Relaxed structures from a DFT study of Sn on Ga's site next to interstitial H in Ga2O3 (C2/m); at a 6-fold site of Ga

They can include metastable forms, forms that only their symmetry keeps from distorting, and reference structures, such as a clean host or a free molecule. Many lattices were held, and may come from another functional. Learned potentials proposed many of the starting structures, and made any amorphous part.

A supercell with the defect (31 Ga, 1 H, 48 O and 1 Sn atoms), relaxed in r2SCAN:
81
Lattice="-7.5171 -1.5199 5.6388 -6.1283 7.5996 -0.0022 -4.7395 -7.5996 -5.6432" pbc="T T T"
O -8.839 -3.043 -5.297
Ga -6.909 -6.041 -4.554
Ga -6.907 -3.018 -4.604
O -5.016 -6.035 -4.262
O -11.16 -1.512 -4.26
Ga -10.154 -3.029 -3.98
Ga -10.181 0.025 -3.981
O -7.413 -1.547 -3.456
O -7.277 -7.594 -3.442
O -7.298 -4.534 -3.434
O -9.674 -6.063 -2.208
O -9.667 -3.049 -2.222
O -3.602 -1.659 -2.155
O -9.662 -0.015 -2.232
O -9.688 3.013 -2.2
Ga -6.833 -4.575 -1.662
Ga -6.888 -1.561 -1.713
Ga -12.967 -0.008 -1.651
Ga -6.89 1.558 -1.706
Ga -6.87 4.563 -1.659
Ga -12.96 -3.044 -1.64
O -11.968 -4.566 -1.392
O -5.857 -3.045 -1.372
O -11.956 -1.524 -1.382
O -5.914 -0.002 -1.447
O -11.961 1.509 -1.399
O -5.868 3.048 -1.366
Ga -10.038 -1.531 -1.068
Ga -10.052 1.488 -1.062
Ga -10.053 -7.569 -1.048
Ga -10.055 -4.557 -1.042
Ga -3.957 -3.13 -1.004
Sn -3.927 -0.002 -1.043
O -14.329 -3.062 -0.38
O -8.158 -1.53 -0.364
O -14.327 0.016 -0.384
O -1.97 0.007 -0.356
O -8.156 1.534 -0.351
O -8.142 -4.586 -0.347
O -8.177 4.562 -0.321
O -10.223 -6.063 0.344
O -10.193 -3.085 0.285
O -16.391 -1.515 0.324
O -10.195 0.032 0.28
O -4.1 -1.527 0.413
O -4.087 1.535 0.405
O -10.226 3.019 0.36
Ga -8.316 -3.064 1.021
Ga -14.575 -1.517 1.045
Ga -8.32 0.002 1.013
Ga -14.443 1.507 1.033
Ga -8.335 3.032 1.058
Ga -8.316 6.049 1.1
O -12.759 -1.528 1.315
O -6.395 0.012 1.31
O -12.519 -4.477 1.387
O -6.403 -3.101 1.35
O -12.534 1.42 1.378
O -6.427 3.055 1.381
Ga -11.512 -2.896 1.643
Ga -11.519 -0.155 1.637
Ga -11.539 -6.013 1.663
Ga -5.49 -1.548 1.683
Ga -5.451 1.536 1.692
Ga -11.572 2.956 1.659
H -10.592 -1.523 2.016
O -8.692 -4.565 2.201
O -8.473 -1.526 2.192
O -14.931 0.027 2.188
O -8.694 1.502 2.199
O -8.705 4.547 2.229
O -11.074 3.051 3.42
O -11.113 6.095 3.433
O -11.129 0.134 3.478
Ga -8.124 -1.518 3.979
Ga -8.244 1.529 3.978
O -7.21 0.035 4.272
O -13.344 4.529 4.287
Ga -11.473 1.605 4.624
Ga -11.437 4.561 4.571
O -9.55 1.53 5.309

A supercell with the defect (31 Ga, 1 H, 48 O and 1 Sn atoms), relaxed in HSE06:
81
Lattice="-7.5171 -1.5199 5.6388 -6.1283 7.5996 -0.0022 -4.7395 -7.5996 -5.6432" pbc="T T T"
O -8.839 -3.048 -5.291
Ga -6.905 -6.042 -4.552
Ga -6.902 -3.019 -4.603
O -5.012 -6.039 -4.268
O -11.155 -1.516 -4.27
Ga -10.16 -3.033 -3.984
Ga -10.187 0.02 -3.986
O -7.385 -1.549 -3.451
O -7.252 -7.596 -3.442
O -7.274 -4.536 -3.433
O -9.699 -6.061 -2.207
O -9.691 -3.049 -2.226
O -3.636 -1.655 -2.15
O -9.688 -0.016 -2.237
O -9.712 3.009 -2.204
Ga -6.83 -4.575 -1.66
Ga -6.879 -1.56 -1.707
Ga -6.882 1.558 -1.698
Ga -12.958 -3.045 -1.638
Ga -12.962 -0.009 -1.649
O -11.974 -4.565 -1.387
O -5.863 -3.048 -1.365
O -11.963 -1.526 -1.383
O -5.915 -0.001 -1.438
O -11.968 1.509 -1.396
O -5.875 3.051 -1.36
Ga -10.041 -1.532 -1.073
Ga -10.057 1.484 -1.065
Ga -10.053 -7.567 -1.048
Ga -10.059 -4.554 -1.041
Ga -3.959 -3.134 -1.011
Sn -3.928 -0.001 -1.038
O -8.144 -4.585 -0.355
O -14.332 -3.066 -0.39
O -8.161 -1.529 -0.375
O -14.328 0.019 -0.394
O -1.974 0.008 -0.374
O -8.16 1.533 -0.36
O -8.18 4.563 -0.333
O -10.191 -3.084 0.292
O -16.383 -1.516 0.337
O -10.195 0.032 0.285
O -10.22 -6.063 0.354
O -4.096 -1.518 0.422
O -4.083 1.526 0.415
O -10.224 3.024 0.366
Ga -8.313 -3.063 1.022
Ga -8.32 0.002 1.013
Ga -14.438 1.508 1.036
Ga -14.568 -1.516 1.053
Ga -8.332 3.029 1.059
Ga -8.312 6.047 1.101
O -6.398 -3.095 1.347
O -12.753 -1.528 1.303
O -6.392 0.013 1.312
O -12.514 -4.481 1.382
O -12.527 1.425 1.373
O -6.423 3.051 1.376
Ga -11.517 -2.897 1.642
Ga -11.523 -0.154 1.637
Ga -11.546 -6.017 1.659
Ga -5.492 -1.544 1.681
Ga -5.455 1.533 1.691
Ga -11.576 2.962 1.654
H -10.587 -1.522 2.028
O -8.669 -4.562 2.204
O -8.46 -1.525 2.19
O -14.903 0.028 2.195
O -8.674 1.501 2.202
O -8.683 4.545 2.228
O -11.098 3.054 3.417
O -11.135 6.096 3.432
O -11.161 0.13 3.484
Ga -8.12 -1.515 3.974
Ga -8.236 1.528 3.981
Ga -14.38 3.047 3.983
O -7.213 0.034 4.278
O -13.348 4.534 4.289
Ga -11.475 1.609 4.619
Ga -11.439 4.564 4.568
O -9.551 1.529 5.299

A supercell with the defect (31 Ga, 1 H, 48 O and 1 Sn atoms), relaxed in PBEsol:
81
Lattice="-7.5171 -1.5199 5.6388 -6.1283 7.5996 -0.0022 -4.7395 -7.5996 -5.6432" pbc="T T T"
O -8.84 -3.042 -5.299
Ga -6.907 -6.043 -4.551
Ga -6.904 -3.02 -4.602
O -5.013 -6.037 -4.261
O -11.157 -1.514 -4.259
Ga -10.153 -3.03 -3.979
Ga -10.182 0.022 -3.98
O -7.42 -1.55 -3.456
O -7.284 -7.595 -3.443
O -7.305 -4.535 -3.435
O -9.667 -6.062 -2.207
O -9.66 -3.049 -2.222
O -3.591 -1.666 -2.157
O -9.655 -0.015 -2.233
O -9.682 3.012 -2.199
Ga -6.835 -4.574 -1.664
Ga -6.89 -1.561 -1.715
Ga -12.968 -0.008 -1.652
Ga -6.891 1.559 -1.706
Ga -6.871 4.564 -1.66
Ga -12.962 -3.044 -1.642
O -5.919 -0.002 -1.451
O -11.97 -4.565 -1.393
O -5.86 -3.045 -1.374
O -11.959 -1.524 -1.383
O -11.965 1.509 -1.401
O -5.871 3.048 -1.369
Ga -10.04 -1.531 -1.072
Sn -3.925 -0.002 -1.05
Ga -10.055 1.488 -1.065
Ga -10.053 -7.568 -1.05
Ga -10.057 -4.556 -1.045
Ga -3.959 -3.132 -1.004
O -14.329 -3.062 -0.38
O -8.159 -1.529 -0.363
O -14.326 0.017 -0.382
O -1.965 0.007 -0.353
O -8.142 -4.586 -0.346
O -8.157 1.534 -0.35
O -8.175 4.56 -0.318
O -10.224 -6.062 0.344
O -10.195 -3.083 0.284
O -16.392 -1.515 0.324
O -10.198 0.03 0.279
O -4.101 -1.531 0.412
O -4.086 1.538 0.405
O -10.227 3.018 0.36
Ga -8.316 -3.064 1.023
Ga -14.575 -1.517 1.05
Ga -8.32 0.004 1.015
Ga -14.442 1.507 1.037
Ga -8.332 3.031 1.062
Ga -8.314 6.049 1.103
O -12.757 -1.528 1.316
O -6.394 0.013 1.309
O -12.517 -4.481 1.388
O -6.403 -3.098 1.351
O -12.532 1.423 1.378
O -6.423 3.054 1.381
Ga -11.517 -2.9 1.642
Ga -11.523 -0.152 1.637
Ga -11.539 -6.016 1.664
Ga -5.491 -1.545 1.685
Ga -5.451 1.534 1.694
Ga -11.574 2.96 1.66
H -10.572 -1.523 2.03
O -8.698 -4.564 2.2
O -8.482 -1.525 2.191
O -14.938 0.028 2.19
O -8.699 1.503 2.199
O -8.712 4.546 2.228
O -11.067 3.053 3.419
O -11.107 6.096 3.433
O -11.118 0.14 3.476
Ga -8.122 -1.516 3.976
Ga -8.244 1.53 3.977
O -7.211 0.036 4.271
O -13.346 4.53 4.286
Ga -11.476 1.607 4.622
Ga -11.438 4.562 4.566
O -9.548 1.531 5.31

A supercell with the defect (31 Ga, 1 H, 48 O and 1 Sn atoms), relaxed in RPBE:
81
Lattice="-7.5171 -1.5199 5.6388 -6.1283 7.5996 -0.0022 -4.7395 -7.5996 -5.6432" pbc="T T T"
O -8.849 -3.04 -5.309
Ga -6.914 -3.019 -4.593
Ga -6.918 -6.042 -4.541
O -5.021 -6.033 -4.247
O -11.166 -1.511 -4.24
Ga -10.147 -3.027 -3.974
Ga -10.177 0.026 -3.974
O -7.47 -1.55 -3.451
O -7.336 -7.594 -3.435
O -7.356 -4.534 -3.427
O -9.615 -6.063 -2.218
O -9.616 -3.049 -2.225
O -3.528 -1.667 -2.166
O -9.608 -0.014 -2.236
O -9.635 3.017 -2.204
Ga -6.839 -4.572 -1.666
Ga -6.896 -1.559 -1.719
Ga -12.974 -0.007 -1.653
Ga -6.897 1.556 -1.711
Ga -6.88 4.56 -1.662
Ga -12.965 -3.042 -1.643
O -5.906 -0.002 -1.464
O -11.963 -4.566 -1.408
O -5.849 -3.041 -1.391
O -11.952 -1.522 -1.389
O -11.956 1.51 -1.415
O -5.861 3.044 -1.386
Ga -10.044 -7.568 -1.062
Ga -10.047 -4.559 -1.056
Ga -10.031 -1.531 -1.075
Sn -3.91 -0.002 -1.067
Ga -10.043 1.492 -1.072
Ga -3.95 -3.127 -1.008
O -14.32 -3.058 -0.368
O -14.318 0.014 -0.37
O -8.132 -4.586 -0.335
O -8.147 -1.529 -0.348
O -1.956 0.007 -0.337
O -8.144 1.534 -0.338
O -8.164 4.56 -0.303
O -10.234 -6.062 0.33
O -10.205 -3.084 0.276
O -16.409 -1.515 0.307
O -10.207 0.031 0.271
O -10.237 3.015 0.35
O -4.112 -1.532 0.394
O -4.097 1.538 0.386
Ga -8.326 -3.065 1.034
Ga -8.33 0.003 1.026
Ga -14.451 1.507 1.044
Ga -14.591 -1.518 1.054
Ga -8.341 3.032 1.071
Ga -8.326 6.05 1.112
O -12.774 -1.529 1.338
O -6.4 0.013 1.316
O -12.527 -4.479 1.401
O -6.409 -3.103 1.362
O -12.542 1.419 1.39
O -6.429 3.056 1.393
Ga -11.515 -2.898 1.642
Ga -11.521 -0.156 1.636
Ga -11.532 -6.011 1.667
Ga -5.488 -1.548 1.683
Ga -5.445 1.534 1.693
Ga -11.568 2.953 1.665
H -10.586 -1.523 2.011
O -8.747 -4.567 2.206
O -8.515 -1.526 2.206
O -14.988 0.028 2.193
O -8.747 1.503 2.205
O -8.761 4.548 2.236
O -11.017 3.048 3.413
O -11.058 6.096 3.422
O -11.057 0.142 3.466
Ga -8.121 -1.518 3.986
Ga -8.254 1.531 3.975
O -7.203 0.041 4.256
O -13.338 4.523 4.277
Ga -11.467 1.603 4.617
Ga -11.427 4.56 4.555
O -9.538 1.531 5.325
